Relaxed structures from a DFT study of vanadium on W's site beside a vacancy of S in free-standing monolayer 2H-WS2

They can include metastable forms and reference structures, such as a clean host or a free molecule. Learned potentials proposed many of the starting structures, and made any amorphous part.

A slab (S71VW35, charge -2, net moment 1 μB), relaxed in r2SCAN+rVV10:
107
Lattice="19.0199 0 0 -9.5099 16.4717 0 0 0 19" pbc="T T F"
S -0.002 1.762 7.871
S 3.146 1.847 7.938
S 15.873 1.847 7.939
S -1.593 4.568 7.919
S 1.592 4.569 7.918
S -7.919 15.537 7.901
S 7.918 15.536 7.902
S 6.331 1.835 7.993
S 9.51 1.834 8.01
S 12.689 1.835 7.994
S 4.753 4.573 7.987
S 7.923 4.571 8.01
S 11.097 4.571 8.01
S 14.267 4.573 7.989
S -3.172 7.316 7.979
S 0 7.342 7.95
S 3.171 7.317 7.978
S 6.338 7.314 8
S 9.51 7.312 8.007
S 12.682 7.314 8
S -4.753 10.061 7.989
S -1.587 10.074 7.98
S 1.586 10.074 7.98
S 4.752 10.061 7.989
S 7.921 10.056 7.99
S 11.098 10.056 7.99
S -6.331 12.801 7.965
S -3.167 12.814 7.984
S 0 12.819 7.989
S 3.166 12.814 7.985
S 6.33 12.801 7.965
S 9.51 12.798 7.957
S -4.753 15.559 7.967
S -1.585 15.563 7.995
S 1.584 15.563 7.995
S 4.753 15.56 7.968
W -1.476 2.75 9.444
W 1.475 2.751 9.441
V 9.509 16.434 9.361
W 3.138 0.015 9.49
W 6.326 0 9.547
W 12.693 0 9.548
W 15.882 0.014 9.491
W 4.72 2.743 9.534
W 14.3 2.743 9.536
W -3.148 5.477 9.531
W 0 5.486 9.483
W 3.148 5.476 9.53
W -1.582 8.235 9.532
W 1.581 8.235 9.532
W -6.337 10.984 9.545
W -3.169 10.983 9.547
W 0 10.983 9.545
W 3.168 10.983 9.547
W 6.336 10.984 9.545
W 9.51 10.983 9.539
W -7.926 13.736 9.5
W -4.762 13.731 9.534
W 4.761 13.731 9.535
W 7.925 13.735 9.501
W 9.51 0 9.563
W 7.913 2.74 9.568
W 11.107 2.74 9.568
W 6.328 5.486 9.562
W 9.51 5.485 9.572
W 12.691 5.486 9.563
W -4.746 8.231 9.553
W 4.745 8.231 9.553
W 7.921 8.233 9.561
W 11.098 8.233 9.562
W -1.587 13.729 9.552
W 1.587 13.73 9.552
S 3.034 1.838 11.041
S 15.985 1.837 11.043
S -8.011 15.631 10.996
S 8.011 15.629 10.997
S 6.298 1.826 11.113
S 9.509 1.827 11.127
S 12.72 1.826 11.114
S -1.513 4.516 11.062
S 1.513 4.515 11.061
S 4.72 4.562 11.105
S 7.913 4.571 11.129
S 11.106 4.571 11.129
S 14.299 4.562 11.107
S -3.149 7.302 11.102
S 0 7.298 11.076
S 3.148 7.301 11.101
S 6.327 7.319 11.121
S 9.509 7.323 11.126
S 12.692 7.319 11.121
S -4.752 10.068 11.111
S -1.583 10.06 11.103
S 1.583 10.06 11.103
S 4.751 10.068 11.11
S 7.925 10.077 11.11
S 11.094 10.077 11.11
S -6.358 12.835 11.091
S -3.182 12.818 11.106
S 0 12.811 11.112
S 3.181 12.818 11.107
S 6.357 12.834 11.092
S 9.51 12.839 11.073
S -4.802 15.573 11.083
S -1.599 15.558 11.116
S 1.598 15.558 11.116
S 4.801 15.573 11.084

A slab (S71VW35, charge -2, net moment 3 μB), relaxed in r2SCAN+rVV10:
107
Lattice="19.0199 0 0 -9.5099 16.4717 0 0 0 19" pbc="T T F"
S 3.215 1.829 7.892
S 15.804 1.83 7.894
S -1.601 4.606 7.894
S 1.599 4.605 7.894
S -7.905 15.531 7.895
S -4.739 15.548 7.949
S 4.738 15.549 7.95
S 7.904 15.533 7.896
S -0.002 1.778 8.026
S 6.355 1.83 7.964
S 9.51 1.83 7.982
S 12.664 1.831 7.965
S 4.764 4.581 7.964
S 7.928 4.578 7.982
S 11.09 4.578 7.983
S 14.253 4.582 7.964
S -3.175 7.33 7.964
S -0.001 7.326 7.957
S 3.175 7.33 7.963
S 6.342 7.325 7.981
S 9.509 7.323 7.987
S 12.677 7.325 7.981
S -4.753 10.065 7.978
S -1.584 10.068 7.972
S 1.584 10.068 7.972
S 4.753 10.066 7.978
S 7.923 10.067 7.979
S 11.097 10.067 7.979
S -6.328 12.8 7.956
S -3.162 12.805 7.971
S 0 12.809 7.977
S 3.162 12.806 7.971
S 6.328 12.801 7.956
S 9.51 12.809 7.958
S -1.578 15.552 7.973
S 1.578 15.553 7.973
W 1.636 2.763 9.41
W 17.383 2.765 9.412
V 9.51 16.369 9.375
W 3.168 0.016 9.475
W 15.852 0.019 9.476
W 4.752 2.736 9.51
W 7.923 2.744 9.541
W 11.095 2.744 9.541
W 14.266 2.738 9.511
W -3.159 5.491 9.51
W -0.001 5.465 9.485
W 3.157 5.491 9.509
W 6.338 5.492 9.537
W 9.509 5.491 9.547
W 12.68 5.492 9.538
W -4.752 8.235 9.539
W -1.585 8.234 9.526
W 1.585 8.234 9.525
W 4.75 8.236 9.539
W 7.922 8.241 9.545
W 11.096 8.241 9.546
W -6.336 10.986 9.536
W -3.166 10.98 9.538
W 0 10.978 9.537
W 3.166 10.981 9.538
W 6.336 10.987 9.536
W 9.51 10.99 9.532
W -7.912 13.739 9.498
W -4.753 13.724 9.522
W -1.584 13.724 9.537
W 1.584 13.725 9.537
W 4.753 13.725 9.522
W 7.912 13.741 9.498
W -3.168 16.468 9.525
W 0 16.468 9.54
W 3.168 16.47 9.525
S 3.109 1.829 11.044
S 15.909 1.83 11.046
S -1.561 4.515 11.044
S 1.559 4.514 11.044
S -7.983 15.628 11.002
S 7.982 15.628 11.003
S 6.323 1.825 11.09
S 9.509 1.827 11.103
S 12.696 1.827 11.09
S 4.736 4.566 11.076
S 7.918 4.574 11.105
S 11.1 4.574 11.105
S 14.282 4.567 11.078
S -3.158 7.306 11.09
S 0 7.287 11.067
S 3.158 7.305 11.09
S 6.333 7.321 11.103
S 9.509 7.326 11.108
S 12.685 7.321 11.104
S -4.752 10.068 11.101
S -1.583 10.057 11.098
S 1.582 10.057 11.097
S 4.752 10.069 11.1
S 7.925 10.081 11.1
S 11.094 10.08 11.1
S -6.348 12.832 11.086
S -3.175 12.815 11.096
S 0 12.809 11.099
S 3.174 12.815 11.095
S 6.348 12.833 11.085
S 9.509 12.847 11.065
S -4.781 15.568 11.065
S -1.592 15.556 11.098
S 1.592 15.556 11.098
S 4.78 15.569 11.065

A slab (S71VW35, charge -2, net moment 1 μB), relaxed in HSE06:
107
Lattice="18.9535 0 0 -9.4768 16.4142 0 0 0 19" pbc="T T F"
S 0 1.752 7.875
S 3.14 1.843 7.943
S 15.813 1.843 7.943
S -1.59 4.549 7.922
S 1.59 4.549 7.922
S -7.884 15.485 7.905
S 7.884 15.485 7.905
S 6.311 1.83 7.999
S 9.477 1.829 8.016
S 12.642 1.83 7.999
S 4.74 4.559 7.992
S 7.896 4.557 8.015
S 11.057 4.557 8.015
S 14.214 4.559 7.992
S -3.161 7.291 7.981
S 0 7.317 7.952
S 3.161 7.291 7.982
S 6.317 7.29 8.004
S 9.477 7.288 8.011
S 12.637 7.29 8.004
S -4.735 10.027 7.993
S -1.581 10.04 7.984
S 1.581 10.04 7.984
S 4.735 10.027 7.993
S 7.894 10.023 7.994
S 11.059 10.023 7.994
S -6.307 12.758 7.969
S -3.155 12.771 7.989
S 0 12.776 7.994
S 3.155 12.771 7.99
S 6.307 12.758 7.97
S 9.477 12.756 7.961
S -4.734 15.507 7.974
S -1.578 15.51 8.001
S 1.578 15.51 8.001
S 4.734 15.507 7.974
W -1.476 2.737 9.439
W 1.476 2.737 9.439
V 9.477 16.373 9.361
W 3.133 0.022 9.493
W 6.305 0.002 9.549
W 12.648 0.002 9.549
W 15.82 0.021 9.493
W 4.707 2.737 9.535
W 14.247 2.737 9.535
W -3.139 5.457 9.529
W 0 5.465 9.478
W 3.138 5.457 9.529
W -1.577 8.206 9.529
W 1.576 8.206 9.529
W -6.314 10.947 9.544
W -3.157 10.946 9.546
W 0 10.945 9.544
W 3.157 10.946 9.547
W 6.314 10.947 9.545
W 9.477 10.946 9.539
W -7.897 13.689 9.5
W -4.745 13.684 9.535
W 4.745 13.684 9.535
W 7.897 13.689 9.5
W 9.477 0.002 9.564
W 7.886 2.734 9.569
W 11.067 2.734 9.569
W 6.308 5.469 9.562
W 9.477 5.469 9.572
W 12.646 5.469 9.562
W -4.729 8.203 9.552
W 4.729 8.203 9.552
W 7.894 8.207 9.561
W 11.06 8.207 9.561
W -1.581 13.683 9.553
W 1.581 13.683 9.553
S 3.03 1.835 11.039
S 15.923 1.835 11.039
S -7.982 15.575 10.991
S 7.982 15.575 10.991
S 6.278 1.822 11.11
S 9.477 1.823 11.124
S 12.675 1.822 11.109
S -1.508 4.499 11.053
S 1.508 4.498 11.053
S 4.705 4.549 11.102
S 14.248 4.549 11.101
S 7.886 4.558 11.125
S 11.068 4.558 11.125
S -3.137 7.276 11.095
S 0 7.27 11.068
S 3.137 7.276 11.095
S 6.306 7.296 11.116
S 9.477 7.3 11.121
S 12.647 7.296 11.116
S -4.735 10.034 11.105
S -1.577 10.024 11.097
S 1.577 10.024 11.097
S 4.735 10.034 11.105
S 7.898 10.044 11.105
S 11.056 10.044 11.104
S -6.336 12.79 11.086
S -3.17 12.774 11.102
S 0 12.766 11.107
S 3.17 12.774 11.102
S 6.336 12.79 11.086
S 9.477 12.796 11.068
S -4.784 15.52 11.08
S -1.593 15.505 11.113
S 1.593 15.505 11.113
S 4.783 15.52 11.08

A slab (S71VW35, charge -2, net moment 3 μB), relaxed in HSE06:
107
Lattice="18.9535 0 0 -9.4768 16.4142 0 0 0 19" pbc="T T F"
S 3.211 1.822 7.898
S 15.741 1.822 7.896
S -1.595 4.59 7.899
S 1.595 4.59 7.899
S -7.873 15.479 7.901
S 7.873 15.479 7.9
S -0.001 1.767 8.019
S 6.335 1.823 7.971
S 9.477 1.823 7.988
S 12.617 1.824 7.971
S 4.75 4.566 7.97
S 7.901 4.562 7.989
S 11.051 4.562 7.988
S 14.202 4.567 7.969
S -3.164 7.305 7.969
S 0 7.298 7.964
S 3.164 7.305 7.968
S 6.32 7.3 7.986
S 9.477 7.299 7.993
S 12.633 7.3 7.987
S -4.736 10.03 7.984
S -1.578 10.032 7.978
S 1.578 10.032 7.978
S 4.736 10.031 7.983
S 7.896 10.032 7.984
S 11.058 10.033 7.984
S -6.305 12.756 7.962
S -3.151 12.761 7.978
S 0 12.763 7.983
S 3.15 12.761 7.977
S 6.305 12.757 7.961
S 9.477 12.766 7.964
S -4.72 15.494 7.957
S -1.572 15.498 7.979
S 1.572 15.498 7.979
S 4.72 15.494 7.956
W 1.636 2.748 9.408
W 17.316 2.748 9.407
V 9.476 16.311 9.375
W 3.161 0.02 9.479
W 15.792 0.021 9.478
W 4.739 2.728 9.511
W 7.897 2.735 9.543
W 11.056 2.735 9.543
W 14.213 2.729 9.511
W 0 5.445 9.487
W -3.15 5.471 9.509
W 3.149 5.472 9.509
W 6.318 5.474 9.539
W 9.476 5.473 9.549
W 12.635 5.474 9.539
W -4.735 8.207 9.54
W -1.579 8.203 9.527
W 1.58 8.203 9.527
W 4.735 8.207 9.54
W 7.896 8.213 9.546
W 11.058 8.213 9.546
W -6.314 10.948 9.537
W -3.155 10.941 9.54
W 0 10.939 9.539
W 3.155 10.942 9.539
W 6.314 10.949 9.537
W 9.477 10.952 9.533
W -7.884 13.691 9.499
W -4.736 13.676 9.524
W -1.578 13.676 9.539
W 1.578 13.676 9.539
W 4.736 13.676 9.523
W 7.884 13.692 9.498
W -3.156 16.411 9.528
W 0 16.41 9.542
W 3.155 16.412 9.527
S 3.105 1.824 11.043
S 15.848 1.825 11.042
S -1.559 4.495 11.037
S 1.558 4.496 11.037
S -7.955 15.573 10.999
S 7.954 15.573 10.998
S 6.303 1.82 11.087
S 9.477 1.821 11.1
S 12.65 1.82 11.087
S 4.721 4.551 11.073
S 7.891 4.559 11.101
S 11.061 4.559 11.101
S 14.231 4.552 11.073
S -3.148 7.279 11.086
S 0 7.259 11.064
S 3.148 7.279 11.086
S 6.312 7.296 11.099
S 9.476 7.301 11.104
S 12.641 7.296 11.099
S -4.736 10.033 11.097
S -1.577 10.02 11.094
S 1.577 10.02 11.094
S 4.736 10.034 11.096
S 7.898 10.046 11.096
S 11.055 10.046 11.096
S -6.326 12.788 11.082
S -3.164 12.769 11.093
S 0 12.763 11.097
S 3.164 12.77 11.093
S 6.326 12.788 11.081
S 9.476 12.803 11.061
S -4.762 15.514 11.064
S -1.586 15.501 11.096
S 1.586 15.501 11.095
S 4.762 15.515 11.063

A slab (S71VW35, charge +1, net moment 2 μB), relaxed in rev-vdW-DF2:
107
Lattice="19.0394 0 0 -9.5197 16.4886 0 0 0 19" pbc="T T F"
S 6.348 1.844 7.942
S 12.691 1.844 7.942
S 3.173 1.856 7.891
S 15.866 1.856 7.891
S -1.61 4.587 7.893
S 1.609 4.587 7.893
S 4.767 4.584 7.95
S 14.273 4.584 7.949
S -3.178 7.329 7.946
S 0 7.329 7.934
S 3.178 7.329 7.947
S -1.59 10.078 7.945
S 1.59 10.078 7.946
S -6.349 12.814 7.934
S -3.172 12.825 7.941
S 0 12.825 7.944
S 3.172 12.825 7.942
S 6.349 12.815 7.935
S 9.519 12.805 7.93
S -7.953 15.551 7.883
S -4.76 15.57 7.922
S -1.588 15.579 7.944
S 1.589 15.579 7.944
S 4.76 15.57 7.923
S 7.953 15.551 7.884
S 0 1.765 8.003
S 9.52 1.837 7.954
S 7.933 4.585 7.961
S 11.106 4.585 7.961
S 6.351 7.329 7.96
S 9.52 7.325 7.964
S 12.688 7.329 7.96
S -4.761 10.071 7.951
S 4.761 10.071 7.951
S 7.93 10.069 7.955
S 11.109 10.07 7.955
W -1.577 2.773 9.436
W 1.576 2.773 9.436
V 9.52 16.401 9.383
W 3.142 0.018 9.461
W 6.334 0.009 9.511
W 9.52 0.001 9.523
W 12.706 0.009 9.511
W 15.897 0.018 9.461
W 4.745 2.745 9.511
W 7.93 2.749 9.531
W 11.11 2.749 9.531
W 14.294 2.745 9.511
W -3.167 5.493 9.519
W 0 5.467 9.484
W 3.167 5.492 9.519
W 6.343 5.498 9.536
W 9.52 5.494 9.541
W 12.697 5.498 9.535
W -4.758 8.241 9.531
W -1.586 8.24 9.516
W 1.586 8.241 9.517
W 4.758 8.241 9.532
W 7.935 8.245 9.539
W 11.105 8.245 9.539
W -6.344 10.994 9.526
W -3.177 10.995 9.523
W 0 10.991 9.52
W 3.177 10.995 9.523
W 6.344 10.994 9.526
W 9.52 10.991 9.525
W -4.768 13.743 9.507
W -1.587 13.745 9.518
W 1.588 13.745 9.518
W 4.769 13.743 9.508
W 7.942 13.751 9.495
W 11.098 13.751 9.494
S 3.085 1.835 11.049
S 15.954 1.835 11.049
S -8.002 15.646 11.001
S 8.004 15.647 11
S 6.326 1.831 11.095
S 9.52 1.828 11.105
S 12.713 1.831 11.095
S -1.555 4.536 11.065
S 1.554 4.536 11.065
S 4.747 4.569 11.098
S 7.927 4.577 11.113
S 11.113 4.577 11.113
S 14.293 4.57 11.097
S -3.162 7.32 11.1
S 0 7.298 11.077
S 3.162 7.32 11.1
S 6.343 7.33 11.113
S 9.52 7.327 11.117
S 12.696 7.33 11.113
S -4.758 10.079 11.104
S -1.587 10.074 11.095
S 1.587 10.074 11.095
S 4.758 10.079 11.105
S 7.931 10.085 11.107
S 11.109 10.085 11.107
S -6.36 12.845 11.086
S -3.18 12.836 11.092
S 0 12.827 11.094
S 3.18 12.836 11.092
S 6.361 12.846 11.086
S 9.52 12.841 11.083
S -4.801 15.591 11.064
S -1.6 15.579 11.092
S 1.6 15.579 11.092
S 4.801 15.591 11.064

A slab (S71VW35, net moment 1 μB), relaxed in rev-vdW-DF2:
107
Lattice="19.0394 0 0 -9.5197 16.4886 0 0 0 19" pbc="T T F"
S 6.347 1.841 7.94
S 12.694 1.841 7.941
S 3.177 1.854 7.886
S 15.864 1.854 7.887
S -1.608 4.581 7.89
S 1.609 4.582 7.89
S 4.767 4.585 7.947
S 14.273 4.585 7.947
S -3.18 7.327 7.944
S 0 7.33 7.931
S 3.18 7.328 7.944
S -1.588 10.076 7.943
S 1.589 10.076 7.943
S -6.346 12.813 7.931
S -3.174 12.823 7.94
S 0 12.825 7.943
S 3.174 12.822 7.94
S 6.346 12.813 7.931
S 9.52 12.809 7.933
S 7.962 15.55 7.889
S -7.962 15.55 7.889
S -4.763 15.572 7.922
S -1.587 15.577 7.941
S 1.587 15.577 7.941
S 4.763 15.572 7.922
S 0 1.769 7.989
S 9.52 1.838 7.954
S 7.935 4.583 7.96
S 11.105 4.584 7.96
S 6.35 7.328 7.959
S 9.52 7.327 7.965
S 12.69 7.328 7.959
S -4.762 10.072 7.951
S 4.762 10.072 7.951
S 7.933 10.069 7.955
S 11.106 10.069 7.955
W -1.573 2.761 9.429
W 1.575 2.761 9.428
V 9.519 16.425 9.387
W 3.138 0.02 9.458
W 6.335 0.005 9.508
W 9.52 0.001 9.52
W 12.704 0.004 9.508
W 15.901 0.02 9.458
W 4.746 2.747 9.508
W 7.928 2.748 9.529
W 11.113 2.748 9.529
W 14.295 2.747 9.509
W -3.164 5.49 9.515
W 0 5.467 9.478
W 3.165 5.491 9.514
W 6.344 5.496 9.533
W 9.52 5.495 9.539
W 12.696 5.496 9.533
W -4.757 8.241 9.529
W -1.587 8.238 9.513
W 1.588 8.238 9.513
W 4.758 8.242 9.529
W 7.932 8.244 9.537
W 11.108 8.244 9.537
W -6.347 10.995 9.524
W -3.173 10.993 9.52
W 0 10.991 9.517
W 3.174 10.993 9.52
W 6.348 10.995 9.524
W 9.52 10.993 9.524
W -7.934 13.747 9.494
W -4.77 13.743 9.505
W -1.59 13.743 9.515
W 1.59 13.743 9.515
W 4.77 13.742 9.505
W 7.934 13.748 9.493
S 3.088 1.833 11.043
S 15.952 1.833 11.044
S -8.006 15.643 10.996
S 8.006 15.644 10.996
S 6.324 1.828 11.091
S 9.52 1.828 11.1
S 12.716 1.827 11.091
S -1.551 4.528 11.057
S 1.552 4.528 11.056
S 4.746 4.57 11.093
S 7.928 4.575 11.11
S 11.112 4.575 11.11
S 14.295 4.57 11.094
S -3.162 7.317 11.095
S 0 7.296 11.071
S 3.163 7.317 11.095
S 6.341 7.328 11.11
S 9.52 7.329 11.114
S 12.699 7.328 11.11
S -4.757 10.08 11.1
S -1.584 10.071 11.091
S 1.585 10.071 11.091
S 4.758 10.081 11.1
S 7.933 10.085 11.105
S 11.107 10.085 11.105
S -6.356 12.844 11.086
S -3.182 12.834 11.087
S 0 12.827 11.089
S 3.182 12.833 11.087
S 6.357 12.844 11.086
S 9.52 12.845 11.079
S -4.804 15.593 11.059
S -1.599 15.576 11.088
S 1.599 15.576 11.089
S 4.804 15.593 11.058

A slab (S71VW35, charge -1), relaxed in rev-vdW-DF2:
107
Lattice="19.0394 0 0 -9.5197 16.4886 0 0 0 19" pbc="T T F"
S 0 1.774 7.863
S 3.153 1.85 7.915
S 15.885 1.85 7.917
S -1.595 4.56 7.913
S 1.594 4.56 7.913
S 0 7.334 7.946
S -7.979 15.58 7.924
S -4.767 15.574 7.949
S 7.979 15.58 7.925
S 6.34 1.838 7.969
S 9.52 1.836 7.983
S 12.7 1.838 7.971
S 4.76 4.58 7.968
S 7.933 4.58 7.987
S 11.107 4.58 7.988
S 14.279 4.58 7.969
S -3.176 7.322 7.966
S 3.176 7.322 7.965
S 6.347 7.327 7.984
S 9.52 7.327 7.991
S 12.692 7.326 7.985
S -4.763 10.075 7.977
S -1.589 10.078 7.967
S 1.589 10.079 7.967
S 4.763 10.075 7.977
S 7.933 10.074 7.982
S 11.106 10.074 7.982
S -6.352 12.825 7.961
S -3.176 12.825 7.968
S 0 12.827 7.97
S 3.176 12.825 7.969
S 6.352 12.826 7.961
S 9.52 12.82 7.959
S -1.588 15.577 7.971
S 1.589 15.577 7.972
S 4.767 15.574 7.95
V 0 0.039 9.419
W -1.505 2.717 9.443
W 1.505 2.718 9.443
W 3.134 0.019 9.488
W 6.331 0.002 9.536
W 9.52 0 9.55
W 12.708 0.002 9.538
W 15.905 0.019 9.489
W 4.731 2.746 9.529
W 14.309 2.746 9.531
W -3.156 5.478 9.529
W 0 5.47 9.489
W 3.156 5.478 9.529
W -1.585 8.237 9.533
W 1.585 8.237 9.533
W -6.348 11.001 9.549
W -3.174 10.994 9.545
W 0 10.991 9.542
W 3.174 10.994 9.546
W 6.348 11.001 9.55
W 9.52 11 9.55
W -4.771 13.748 9.533
W -1.59 13.743 9.543
W 1.59 13.743 9.544
W 4.771 13.748 9.534
W -7.944 13.761 9.521
W 7.945 13.761 9.521
W 7.923 2.745 9.556
W 11.116 2.745 9.556
W 6.338 5.492 9.555
W 9.52 5.494 9.564
W 12.702 5.492 9.556
W -4.753 8.24 9.552
W 4.753 8.24 9.552
W 7.931 8.245 9.561
W 11.109 8.245 9.562
S -8.02 15.67 11.019
S 8.021 15.67 11.02
S 3.06 1.831 11.06
S 6.312 1.828 11.115
S 9.519 1.829 11.127
S 12.728 1.828 11.116
S 15.979 1.831 11.061
S -1.53 4.503 11.066
S 1.53 4.503 11.065
S 4.733 4.566 11.114
S 7.923 4.574 11.133
S 11.116 4.575 11.134
S 14.307 4.566 11.115
S -3.155 7.306 11.113
S 0 7.293 11.09
S 3.155 7.306 11.113
S 6.336 7.325 11.131
S 9.52 7.329 11.137
S 12.703 7.326 11.131
S -4.758 10.08 11.123
S -1.585 10.068 11.114
S 1.585 10.068 11.114
S 4.758 10.079 11.123
S 7.932 10.088 11.128
S 11.107 10.088 11.128
S -3.184 12.833 11.114
S 0 12.826 11.116
S 3.184 12.833 11.115
S -6.363 12.853 11.11
S 6.363 12.853 11.111
S 9.52 12.853 11.108
S -4.807 15.593 11.09
S -1.6 15.576 11.116
S 1.6 15.576 11.117
S 4.807 15.593 11.091

A slab (S71VW35, charge -2, net moment 1 μB), relaxed in rev-vdW-DF2:
107
Lattice="19.0394 0 0 -9.5197 16.4886 0 0 0 19" pbc="T T F"
S -0.001 1.763 7.863
S 15.895 1.85 7.928
S 3.145 1.85 7.926
S -1.593 4.574 7.909
S 1.593 4.574 7.907
S 0 7.351 7.936
S 9.52 12.811 7.949
S -7.945 15.558 7.9
S 7.945 15.557 7.901
S 6.335 1.838 7.974
S 9.52 1.837 7.99
S 12.705 1.838 7.976
S 4.756 4.578 7.973
S 7.93 4.578 7.993
S 11.11 4.577 7.994
S 14.284 4.578 7.975
S -3.174 7.325 7.964
S 3.175 7.325 7.964
S 6.344 7.323 7.986
S 9.52 7.322 7.994
S 12.695 7.323 7.987
S -4.759 10.072 7.975
S -1.589 10.086 7.963
S 1.589 10.086 7.963
S 4.759 10.073 7.975
S 7.931 10.068 7.979
S 11.109 10.068 7.979
S -6.343 12.817 7.953
S -3.173 12.828 7.966
S 0 12.833 7.969
S 3.173 12.828 7.967
S 6.342 12.817 7.954
S -4.764 15.576 7.95
S -1.588 15.58 7.974
S 1.588 15.58 7.975
S 4.765 15.576 7.951
W -1.474 2.756 9.449
W 1.474 2.756 9.447
V 9.519 16.464 9.374
W 3.135 0.012 9.489
W 6.331 0 9.54
W 12.709 0 9.541
W 15.905 0.012 9.491
W 4.724 2.745 9.531
W 14.316 2.745 9.533
W -3.15 5.484 9.531
W 0 5.496 9.484
W 3.15 5.484 9.53
W -1.583 8.245 9.53
W 1.583 8.246 9.529
W -6.344 10.998 9.546
W -3.172 10.997 9.543
W 0 10.997 9.539
W 3.172 10.997 9.543
W 6.344 10.998 9.546
W 9.52 10.995 9.543
W -4.768 13.746 9.531
W -1.589 13.745 9.544
W 1.589 13.745 9.544
W 4.768 13.746 9.532
W -7.936 13.752 9.506
W 7.936 13.752 9.507
W 9.52 0 9.554
W 7.921 2.743 9.561
W 11.119 2.743 9.562
W 6.333 5.491 9.559
W 9.52 5.491 9.569
W 12.706 5.491 9.56
W -4.75 8.241 9.552
W 4.75 8.241 9.551
W 7.929 8.242 9.562
W 11.111 8.242 9.562
S -8.025 15.653 11.011
S 8.026 15.652 11.013
S 3.038 1.84 11.053
S 6.305 1.827 11.12
S 9.52 1.828 11.132
S 12.734 1.827 11.121
S 16.002 1.839 11.055
S -1.514 4.525 11.078
S 1.515 4.524 11.077
S 4.725 4.566 11.115
S 7.921 4.574 11.136
S 11.118 4.574 11.137
S 14.315 4.566 11.117
S -3.151 7.312 11.113
S 0 7.309 11.088
S 3.151 7.311 11.112
S 6.333 7.326 11.132
S 9.52 7.329 11.137
S 12.706 7.326 11.132
S -4.756 10.081 11.121
S -1.584 10.074 11.111
S 1.584 10.074 11.111
S 4.755 10.08 11.121
S 7.932 10.087 11.124
S 11.107 10.087 11.124
S -6.363 12.85 11.106
S -3.183 12.834 11.114
S 0 12.827 11.116
S 3.183 12.834 11.114
S 6.362 12.849 11.106
S 9.52 12.851 11.092
S -4.808 15.591 11.091
S -1.6 15.575 11.12
S 1.6 15.575 11.121
S 4.808 15.59 11.092
